Relaxed crystal structures

LuHfReNi (F-43m), relaxed in r2SCAN:
{"group": "F-43m", "cell": {"a": 6.526}, "sites": [["Hf", "4c", 0.25, 0.25, 0.25], ["Lu", "4d", 0.75, 0.75, 0.75], ["Ni", "4a", 0, 0, 0], ["Re", "4b", 0.5, 0.5, 0.5]]}

Hf2MnNi (Fm-3m), relaxed in r2SCAN:
{"group": "Fm-3m", "cell": {"a": 6.309}, "sites": [["Hf", "8c", 0.25, 0.25, 0.25], ["Ni", "4a", 0, 0, 0], ["Mn", "4b", 0.5, 0.5, 0.5]]}

Hf2NiZn (Fm-3m), relaxed in r2SCAN:
{"group": "Fm-3m", "cell": {"a": 6.461}, "sites": [["Hf", "8c", 0.25, 0.25, 0.25], ["Ni", "4a", 0, 0, 0], ["Zn", "4b", 0.5, 0.5, 0.5]]}

Hf3Ni3Pb2Bi (Imm2), relaxed in r2SCAN:
{"group": "Imm2", "cell": {"a": 4.367, "b": 13.092, "c": 6.172}, "sites": [["Bi", "2a", 0, 0, 0], ["Pb", "4d", 0, 0.3345, -0.0032], ["Hf", "2a", 0, 0, 0.5009], ["Hf", "4d", 0, 0.3297, 0.4963], ["Ni", "2b", 0, 0.5, 0.2522], ["Ni", "4d", 0, 0.166, 0.2457]]}

Hf2Ni2PbBi (I-42d), relaxed in r2SCAN:
{"group": "I-42d", "cell": {"a": 6.176, "c": 12.376}, "sites": [["Bi", "4a", 0, 0, 0], ["Pb", "4b", 0, 0, 0.5], ["Hf", "8c", 0, 0, 0.2527], ["Ni", "8d", 0.2471, 0.25, 0.125]]}

HfTaReNi (F-43m), relaxed in r2SCAN:
{"group": "F-43m", "cell": {"a": 6.351}, "sites": [["Hf", "4c", 0.25, 0.25, 0.25], ["Ta", "4d", 0.75, 0.75, 0.75], ["Ni", "4a", 0, 0, 0], ["Re", "4b", 0.5, 0.5, 0.5]]}

Hf3TiRe2Ni2 (P-4m2), relaxed in r2SCAN:
{"group": "P-4m2", "cell": {"a": 4.497, "c": 6.376}, "sites": [["Ti", "1a", 0, 0, 0], ["Hf", "1b", 0.5, 0.5, 0], ["Hf", "1c", 0.5, 0.5, 0.5], ["Hf", "1d", 0, 0, 0.5], ["Ni", "2g", 0, 0.5, 0.2437], ["Re", "2g", 0, 0.5, 0.7568]]}
